Relaxed structures: SrAu2SiSe4

The amount of Sb in SrAu2SiSe4 was varied, by putting it in place of one Se atom in cells of 32 and 8 atoms. In each cell the atoms and the lattice relaxed.

SrAu2SiSe4 (I222), relaxed in AM05 (Quantum ESPRESSO):
{"group": "I222", "cell": {"a": 6.541, "b": 7.731, "c": 8.267}, "sites": [["Au", "4h", 0, 0.1878, 0.5], ["Se", "8k", 0.1937, 0.3262, 0.1679], ["Si", "2d", 0, 0.5, 0], ["Sr", "2a", 0, 0, 0]]}

SrAu2SiSe4 (I222), relaxed in rev-vdW-DF2 (CP2K):
{"group": "I222", "cell": {"a": 6.644, "b": 7.753, "c": 8.244}, "sites": [["Au", "4h", 0, 0.1898, 0.5], ["Se", "8k", 0.1923, 0.3262, 0.1714], ["Si", "2d", 0, 0.5, 0], ["Sr", "2a", 0, 0, 0]]}

Sb substituting for Se in SrAu2SiSe4 (I222), 6.25% Sb, relaxed in r2SCAN (our DFT code):
32
Lattice="6.7418 -7.8872 0.026 6.6124 7.7757 0.1524 6.7899 0.0175 8.3088" pbc="T T T"
Si 6.599 -3.926 0.142
Au 9.947 -2.726 0.134
Sr 0.345 -0.008 0.117
Se 12.068 -2.699 1.408
Se 5.257 -2.496 1.36
Se 7.81 2.445 1.385
Sb 8.272 -4.913 1.797
Se 11.325 1.292 2.829
Se 4.668 1.404 2.896
Se 8.872 -1.45 2.967
Se 8.735 6.399 2.954
Au 13.579 1.414 3.885
Au 6.732 -1.466 4.17
Au 6.714 1.44 4.249
Au 13.417 -1.47 4.309
Si 10.069 0.001 4.265
Sr 10.18 3.883 4.297
Si 16.753 -0.115 4.361
Sr 10.252 -3.948 4.561
Se 8.761 1.353 5.6
Se 11.42 -1.226 5.688
Se 15.372 1.17 5.672
Se 11.305 6.452 5.69
Se 8.054 -2.607 6.842
Se 12.104 2.529 6.889
Se 14.734 -2.687 7.013
Se 12.225 -5.391 7.114
Sr 13.426 -0.033 8.145
Au 10.028 -2.478 8.279
Au 10.042 2.195 8.327
Si 13.347 3.827 8.329
Au 16.685 2.348 8.429

Sb substituting for Se in SrAu2SiSe4 (I222), 6.25% Sb, relaxed in PBEsol (our DFT code) (doubtful: it relaxed to a cell whose proportions differ from the given one's by over 8%):
32
Lattice="6.7666 -7.9557 0.0719 6.7127 7.907 0.0818 6.8478 -0.005 7.5794" pbc="T T T"
Si 6.668 -3.933 0.131
Sr 0.182 -0.011 0.148
Sr 6.812 -0.008 0.206
Se 12.107 -2.719 1.436
Se 5.264 -2.563 1.352
Se 8.017 2.661 1.451
Sb 8.357 -4.949 1.705
Se 8.951 -1.437 2.546
Se 4.644 1.359 2.458
Se 11.41 1.367 2.476
Se 8.848 6.457 2.584
Au 13.718 1.359 3.472
Au 6.789 -1.442 3.721
Au 6.726 1.383 3.765
Au 13.519 -1.398 3.949
Si 10.136 0.037 3.853
Si 16.901 -0.082 3.984
Sr 10.237 3.933 4.018
Sr 10.388 -3.948 4.194
Se 8.762 1.335 5.173
Se 11.489 -1.164 5.297
Se 15.543 1.228 5.285
Se 11.496 6.582 5.252
Se 8.043 -2.637 6.174
Se 12.387 2.466 6.207
Se 14.806 -2.633 6.285
Se 12.337 -5.429 6.381
Au 10.185 2.298 7.417
Au 10.095 -2.558 7.516
Au 16.883 -2.798 7.629
Au 16.874 2.489 7.622
Si 13.509 3.891 7.626

Sb substituting for Se in SrAu2SiSe4 (I222), 6.25% Sb, relaxed in HSE06 (our DFT code):
32
Lattice="6.7265 -7.86 -0.0111 6.5634 7.7207 0.1871 6.7522 0.0384 8.5807" pbc="T T T"
Si 6.574 -3.921 0.146
Sr 0.34 -0.021 0.079
Au 9.908 -2.709 0.175
Se 5.256 -2.46 1.347
Se 7.703 2.308 1.324
Se 12.059 -2.707 1.38
Sb 8.253 -4.912 1.793
Se 11.279 1.294 2.964
Se 8.835 -1.464 3.116
Se 4.62 1.5 3.104
Se 8.708 6.374 3.122
Au 13.514 1.441 4.029
Au 6.702 -1.456 4.324
Au 13.38 -1.511 4.435
Si 10.034 -0.007 4.4
Au 6.69 1.495 4.415
Si 16.669 -0.107 4.51
Sr 10.185 3.876 4.452
Sr 10.092 -3.929 4.73
Se 8.748 1.358 5.737
Se 11.376 -1.263 5.801
Se 15.256 1.137 5.827
Se 11.231 6.431 5.874
Se 8.038 -2.581 7.097
Se 11.983 2.557 7.129
Se 14.688 -2.692 7.291
Se 12.174 -5.364 7.391
Sr 13.306 -0.052 8.212
Au 9.991 -2.44 8.552
Au 9.986 2.183 8.617
Si 13.264 3.794 8.589
Au 16.584 2.274 8.723

Sb substituting for Se in SrAu2SiSe4 (I222), 6.25% Sb, relaxed in rev-vdW-DF2 (CP2K) (doubtful: it relaxed to a cell whose proportions differ from the given one's by over 8%):
32
Lattice="6.8727 -8.0108 0.0888 6.8158 7.9602 0.0817 6.962 -0.0157 7.7642" pbc="T T T"
Si 6.76 -3.962 0.149
Sr 0.257 -0.02 0.188
Sr 6.967 -0.01 0.243
Se 12.285 -2.725 1.441
Se 5.336 -2.56 1.355
Se 8.123 2.701 1.48
Sb 8.46 -4.956 1.788
Se 4.718 1.369 2.538
Se 11.556 1.382 2.537
Se 9.101 -1.452 2.622
Se 9.018 6.464 2.667
Au 13.9 1.351 3.564
Au 6.895 -1.454 3.814
Si 10.29 0.04 3.944
Au 6.843 1.409 3.861
Au 13.728 -1.441 4.019
Si 17.166 -0.086 4.099
Sr 10.448 3.957 4.158
Sr 10.589 -3.993 4.326
Se 8.919 1.361 5.288
Se 11.671 -1.169 5.401
Se 15.782 1.242 5.396
Se 11.68 6.647 5.38
Se 8.155 -2.672 6.312
Se 15.011 -2.667 6.45
Se 12.573 2.442 6.395
Se 12.547 -5.513 6.584
Au 10.254 -2.584 7.661
Au 10.339 2.266 7.664
Au 17.149 -2.825 7.775
Au 17.133 2.475 7.821
Si 13.715 3.904 7.801

Sb substituting for Se in SrAu2SiSe4 (I222), 25% Sb, relaxed in r2SCAN (our DFT code):
8
Lattice="-3.4095 4.42 3.7289 3.7966 -4.1245 3.7611 3.0593 3.8283 -3.4477" pbc="T T T"
Se 1.023 5.454 -1.189
Au 3.182 2.279 0.142
Sr 0.276 0.049 0.268
Sb 1.408 3.189 1.797
Se 2.403 -1.443 2.481
Au 0.074 1.422 3.548
Si 3.49 0.005 3.899
Se 2.103 1.416 5.083

Sb substituting for Se in SrAu2SiSe4 (I222), 25% Sb, relaxed in PBEsol (our DFT code):
8
Lattice="-3.3623 4.2924 3.6616 3.74 -3.9913 3.6729 3.0574 3.7389 -3.3736" pbc="T T T"
Au 3.152 2.174 0.059
Sr 0.289 0.051 0.303
Sb 1.454 3.116 1.79
Se 2.395 -1.438 2.391
Se 4.759 1.386 2.473
Au 0.049 1.387 3.501
Si 3.458 0.038 3.82
Se 2.078 1.438 5.035

Sb substituting for Se in SrAu2SiSe4 (I222), 25% Sb, relaxed in AM05 (Quantum ESPRESSO):
8
Lattice="-3.3836 4.3572 3.7061 3.7535 -4.0381 3.6921 3.0417 3.7529 -3.3966" pbc="T T T"
Au 3.141 2.204 0.072
Sr 0.28 0.057 0.3
Sb 1.436 3.141 1.796
Se 2.39 -1.45 2.421
Se 4.756 1.376 2.51
Au 0.047 1.405 3.532
Si 3.45 0.027 3.851
Se 2.07 1.435 5.062

Sb substituting for Se in SrAu2SiSe4 (I222), 25% Sb, relaxed in HSE06 (our DFT code):
8
Lattice="-3.4007 4.4279 3.7983 3.7859 -4.0906 3.7814 3.0411 3.7885 -3.4659" pbc="T T T"
Se 1.021 5.453 -1.138
Au 3.176 2.235 0.147
Sr 0.228 0.065 0.236
Sb 1.41 3.163 1.803
Se 2.405 -1.423 2.52
Au 0.069 1.453 3.633
Si 3.477 0.02 3.949
Se 2.1 1.429 5.139

Sb substituting for Se in SrAu2SiSe4 (I222), 25% Sb, relaxed in rev-vdW-DF2 (CP2K):
8
Lattice="-3.4102 4.3405 3.6696 3.8084 -4.0874 3.7555 3.1155 3.8407 -3.4384" pbc="T T T"
Au 3.219 2.239 0.081
Sr 0.367 0.021 0.318
Sb 1.451 3.199 1.814
Se 2.452 -1.485 2.45
Se 4.833 1.377 2.49
Au 0.051 1.371 3.495
Si 3.527 0.026 3.872
Se 2.111 1.45 5.066
